Relaxed surfaces of Y2BeTe4 (Pnma)

Miller indices refer to the conventional cell with roughly a = 14.8 Å, b = 8.7 Å, c = 7.0 Å. A slab's termination, or an adsorbate's site, needn't be the most stable one. Unless it was free, the lattice is the bulk crystal's, which may come from another functional.

A (101) slab (8 Be, 32 Te and 16 Y atoms), relaxed in r2SCAN+rVV10:
56
Lattice="8.6991 0 0 0 16.4546 0 0 0 27.6102" pbc="T T F"
Te 4.486 14.927 7.976
Te 8.562 14.927 7.976
Be 6.524 16.073 8.047
Te 2.175 8.068 8.39
Te 6.524 7.399 8.454
Be 2.175 10.289 9.098
Te 6.524 1.753 9.18
Y 6.524 13.175 9.286
Y 6.524 4.711 9.574
Te 2.175 2.063 9.666
Te 0.144 11.207 9.987
Te 4.206 11.207 9.987
Y 4.365 8.159 10.499
Y 8.683 8.159 10.499
Y 0.081 0.093 10.565
Y 4.268 0.093 10.565
Te 4.459 5.261 11.533
Te 8.589 5.261 11.533
Te 2.175 14.716 11.795
Te 6.524 14.744 11.78
Y 2.175 11.678 12.277
Y 2.175 3.334 12.379
Te 6.524 8.5 12.666
Te 2.175 8.621 12.669
Be 6.524 6.036 12.772
Te 0.142 1.352 13.398
Te 4.207 1.352 13.398
Be 2.175 16.353 13.65
Be 6.524 13.647 13.961
Te 4.492 12.194 14.213
Te 8.557 12.194 14.213
Be 2.175 7.51 14.839
Te 6.524 4.926 14.941
Te 2.175 5.046 14.945
Y 6.524 10.212 15.231
Y 6.524 1.868 15.333
Te 2.175 15.257 15.83
Te 6.524 15.285 15.815
Te 0.11 8.286 16.077
Te 4.24 8.286 16.077
Y 4.431 13.454 17.045
Y 8.618 13.454 17.045
Y 0.016 5.388 17.111
Y 4.334 5.388 17.111
Te 4.493 2.34 17.624
Te 8.555 2.34 17.624
Te 6.524 11.483 17.945
Y 2.175 8.835 18.037
Y 2.175 0.371 18.324
Te 2.175 11.793 18.431
Be 6.524 3.257 18.512
Te 6.524 5.478 19.22
Te 2.175 6.147 19.156
Be 2.175 13.928 19.563
Te 0.137 15.074 19.635
Te 4.213 15.074 19.635

A (001) slab (8 Be, 32 Te and 16 Y atoms), relaxed in r2SCAN+rVV10:
56
Lattice="8.6991 0 0 0 14.9298 0 0 0 31.1415" pbc="T T F"
Be 6.524 13.696 8.255
Te 6.524 1.13 8.48
Te 4.498 12.468 8.565
Te 8.551 12.468 8.565
Te 2.175 1.624 8.702
Y 0.025 0.058 10.224
Y 4.325 0.058 10.224
Y 6.524 11.418 10.45
Y 2.175 3.581 10.829
Be 2.175 8.825 11.431
Te 2.175 6.468 11.719
Te 0.128 9.879 11.944
Te 4.222 9.879 11.944
Te 6.524 6.014 12.039
Te 2.175 13.845 12.17
Te 6.524 13.825 12.153
Te 0.124 2.291 12.415
Te 4.226 2.291 12.415
Be 2.175 1.105 13.266
Y 4.416 7.336 13.751
Y 8.632 7.336 13.751
Y 2.175 11.301 13.794
Y 6.524 3.681 13.913
Be 6.524 13.733 14.578
Te 2.175 8.675 15.432
Te 4.504 12.485 15.41
Te 8.545 12.485 15.41
Te 6.524 8.542 15.539
Te 6.524 1.077 15.602
Te 2.175 1.211 15.709
Te 4.504 5.02 15.732
Te 8.545 5.02 15.732
Be 6.524 6.268 16.564
Y 6.524 11.146 17.228
Y 2.175 3.836 17.348
Y 4.416 14.801 17.391
Y 8.632 14.801 17.391
Be 2.175 8.569 17.875
Te 0.124 9.756 18.726
Te 4.226 9.756 18.726
Te 2.175 6.38 18.971
Te 6.524 6.36 18.988
Te 6.524 13.479 19.102
Te 0.128 2.415 19.198
Te 4.222 2.415 19.198
Te 2.175 13.933 19.423
Be 2.175 1.36 19.711
Y 2.175 11.046 20.312
Y 6.524 3.953 20.692
Y 0.025 7.523 20.917
Y 4.325 7.523 20.917
Te 2.175 9.089 22.44
Te 4.498 5.003 22.577
Te 8.551 5.003 22.577
Te 6.524 8.595 22.661
Be 6.524 6.231 22.887

A (111) slab (12 Be, 48 Te and 24 Y atoms), relaxed in r2SCAN+rVV10 with the first 40 atoms held:
84
Lattice="11.1143 0 0 4.3056 15.8813 0 0 0 31.4523" pbc="T T F"
Te 6.437 2.795 12.694
Te 5.009 6.994 12.728
Te 12.633 14.649 12.74
Te 3.425 10.7 12.791
Be 5.556 9.41 12.873
Y 0 0 13.175
Y 2.153 7.941 13.175
Be 9.864 6.471 13.478
Te 2.787 1.232 13.611
Te 11.994 5.181 13.56
Te 10.411 8.887 13.622
Te 8.983 13.087 13.656
Be 11.113 14.024 14.546
Te 6.539 9.856 15.119
Te 8.344 5.793 15.265
Te 10.132 1.793 15.456
Te 4.854 13.945 15.457
Y 7.287 2.954 15.649
Y 1.73 3.165 15.725
Y 5.557 7.018 15.72
Y 9.384 10.871 15.715
Y 7.71 14.958 15.72
Y 3.827 11.081 15.791
Te 6.261 0.09 15.984
Te 12.096 12.242 15.984
Te 2.77 8.242 16.176
Te 4.575 4.179 16.322
Be 11.116 0.011 16.894
Te 2.132 0.949 17.784
Te 11.818 5.148 17.818
Te 8.327 12.803 17.83
Te 10.234 8.854 17.881
Be 12.364 7.564 17.963
Y 8.961 6.095 18.265
Y 11.114 14.035 18.265
Te 7.689 3.335 18.65
Be 5.559 4.625 18.568
Te 6.105 7.041 18.712
Te 4.677 11.241 18.746
Te 13.901 15.267 18.701
Te 1.514 0.797 7.571
Te 6.8 3.076 8.428
Y 4.025 1.771 8.484
Te 13.374 14.912 8.537
Be 0.099 0.03 9.351
Te 10.762 11.718 9.869
Te 12.544 7.625 10.164
Y 7.761 0.922 10.442
Te 3.241 3.746 10.528
Te 9.169 15.712 10.504
Y 13.543 12.821 10.637
Y 6.049 4.855 10.703
Y 11.506 4.876 10.701
Y 9.876 8.98 10.741
Y 8.115 12.789 10.84
Te 10.558 1.983 10.92
Te 5.286 14.033 10.885
Te 7.028 10.024 10.976
Te 8.8 6.104 11.184
Be 4.307 1.859 11.844
Be 6.81 12.175 19.716
Te 3.966 3.851 20.214
Te 13.276 8.127 20.283
Te 10.123 15.826 20.523
Te 11.839 12.073 20.62
Y 5.18 8.884 20.739
Y 10.431 9.339 20.741
Y 14.689 13.352 20.735
Y 2.876 0.955 20.834
Y 12.387 5.248 20.865
Y 8.484 1.382 20.986
Te 7.702 10.392 21.181
Te 11.355 2.398 21.329
Te 9.567 6.475 21.299
Te 6.376 13.979 21.305
Be 11.49 14.215 21.641
Be 7.599 5.634 22.417
Te 13.289 14.969 22.92
Te 5.794 7.017 23.036
Te 7.563 3.386 23.089
Y 4.653 4.182 23.089
Be 1.636 2.971 23.231
Te 3.388 1.496 23.755
Te 1.886 5.238 23.804

A (201) slab (12 Be, 48 Te and 24 Y atoms), relaxed in r2SCAN+rVV10 with the first 41 atoms held:
84
Lattice="8.6991 0 0 0 20.3546 0 0 0 31.2825" pbc="T T F"
Be 6.524 14.435 11.974
Te 6.524 6.727 12.724
Te 6.524 16.734 12.907
Te 2.175 6.845 12.985
Te 2.175 17.004 13.005
Y 6.524 9.739 13.267
Y 0 4.702 13.376
Y 4.35 4.702 13.376
Y 2.175 20.02 13.485
Te 6.524 12.755 13.746
Te 6.524 2.559 13.766
Te 2.175 13.024 13.844
Te 2.175 2.677 14.027
Be 2.175 15.323 14.777
Te 4.535 19.779 15.447
Te 8.514 19.779 15.447
Be 6.524 0.92 15.576
Te 4.535 9.49 15.567
Te 8.514 9.49 15.567
Y 0 12.528 15.913
Y 4.35 12.528 15.913
Y 6.524 17.504 15.869
Y 2.175 7.552 15.956
Be 2.175 3.782 16.249
Te 0.186 15.566 16.258
Te 4.164 15.566 16.258
Te 0.186 5.277 16.379
Te 4.164 5.277 16.379
Be 6.524 9.733 17.048
Te 6.524 2.025 17.798
Te 6.524 12.032 17.981
Te 2.175 2.143 18.059
Te 2.175 12.302 18.079
Y 6.524 5.037 18.341
Y 0 0 18.45
Y 4.35 0 18.45
Y 2.175 15.318 18.559
Te 6.524 8.053 18.82
Te 6.524 18.211 18.84
Te 2.175 8.322 18.918
Te 2.175 18.33 19.101
Te 6.524 11.336 7.442
Te 2.175 11.504 7.938
Y 4.367 9.407 8.547
Y 8.681 9.407 8.547
Y 6.524 14.078 8.584
Te 6.524 17.074 8.554
Te 6.524 7.325 8.71
Te 2.175 17.764 8.723
Te 2.175 7.366 8.9
Be 2.175 19.664 10.089
Te 4.462 4.177 10.398
Te 8.587 4.177 10.398
Be 6.524 5.574 10.455
Te 4.456 14.156 10.648
Te 8.592 14.156 10.648
Y 4.382 17.23 10.723
Y 8.667 17.23 10.723
Y 6.524 2.157 10.846
Y 2.175 12.131 10.796
Be 2.175 8.416 11.066
Te 0.131 20.284 11.195
Te 4.218 20.284 11.195
Te 0.213 9.955 11.464
Te 4.136 9.955 11.464
Be 2.175 10.62 19.777
Be 6.524 16.218 20.11
Te 4.508 4.749 20.726
Te 8.54 4.749 20.726
Y 6.524 13.08 20.668
Te 4.484 15.184 20.725
Te 8.565 15.184 20.725
Y 2.175 2.639 20.934
Y 4.369 7.78 20.993
Y 8.68 7.78 20.993
Be 2.175 19.84 20.969
Te 0.058 10.907 21.293
Te 4.292 10.907 21.293
Te 0.136 0.551 21.488
Te 4.213 0.551 21.488
Be 6.524 5.397 21.836
Te 6.524 7.366 23.104
Y 2.175 10.47 23.146
Te 2.175 7.66 23.215
